Relaxed crystal structures

CaFe2As2 (I4/mmm), relaxed in r2SCAN+rVV10:
{"group": "I4/mmm", "cell": {"a": 3.879, "c": 12.134}, "sites": [["Ca", "2a", 0, 0, 0], ["Fe", "4d", 0, 0.5, 0.25], ["As", "4e", 0, 0, 0.3679]]}

NaCaNi4As4 (P4/mmm), relaxed in r2SCAN+rVV10:
{"group": "P4/mmm", "cell": {"a": 4.016, "c": 9.929}, "sites": [["Ca", "1a", 0, 0, 0], ["Na", "1d", 0.5, 0.5, 0.5], ["Ni", "4i", 0, 0.5, 0.2513], ["As", "2h", 0.5, 0.5, 0.1326], ["As", "2g", 0, 0, 0.3702]]}

CaNi4As4 (P4/mmm), relaxed in r2SCAN+rVV10:
{"group": "P4/mmm", "cell": {"a": 3.926, "c": 10.034}, "sites": [["Ca", "1a", 0, 0, 0], ["Ni", "4i", 0, 0.5, 0.2571], ["As", "2h", 0.5, 0.5, 0.134], ["As", "2g", 0, 0, 0.3782]]}

KCaFe4As4 (P4/mmm), relaxed in r2SCAN+rVV10:
{"group": "P4/mmm", "cell": {"a": 3.878, "c": 13.029}, "sites": [["Ca", "1a", 0, 0, 0], ["K", "1d", 0.5, 0.5, 0.5], ["Fe", "4i", 0, 0.5, 0.2346], ["As", "2h", 0.5, 0.5, 0.1222], ["As", "2g", 0, 0, 0.344]]}

KCaNi4As4 (P4/mmm), relaxed in r2SCAN+rVV10:
{"group": "P4/mmm", "cell": {"a": 3.984, "c": 11.275}, "sites": [["Ca", "1a", 0, 0, 0], ["K", "1d", 0.5, 0.5, 0.5], ["Ni", "4i", 0, 0.5, 0.2248], ["As", "2h", 0.5, 0.5, 0.1198], ["As", "2g", 0, 0, 0.3318]]}

CaMnNi4As4 (I-4m2), relaxed in r2SCAN+rVV10:
{"group": "I-4m2", "cell": {"a": 3.983, "c": 20.886}, "sites": [["Ca", "2a", 0, 0, 0], ["Mn", "2c", 0, 0.5, 0.25], ["Ni", "4f", 0, 0.5, 0.1205], ["Ni", "4f", 0, 0.5, 0.8807], ["As", "4e", 0, 0, 0.4375], ["As", "4e", 0, 0, 0.1785]]}

CaOs2As2 (I4/mmm), relaxed in r2SCAN+rVV10:
{"group": "I4/mmm", "cell": {"a": 4.207, "c": 10.195}, "sites": [["Ca", "2a", 0, 0, 0], ["Os", "4d", 0, 0.5, 0.25], ["As", "4e", 0, 0, 0.3679]]}
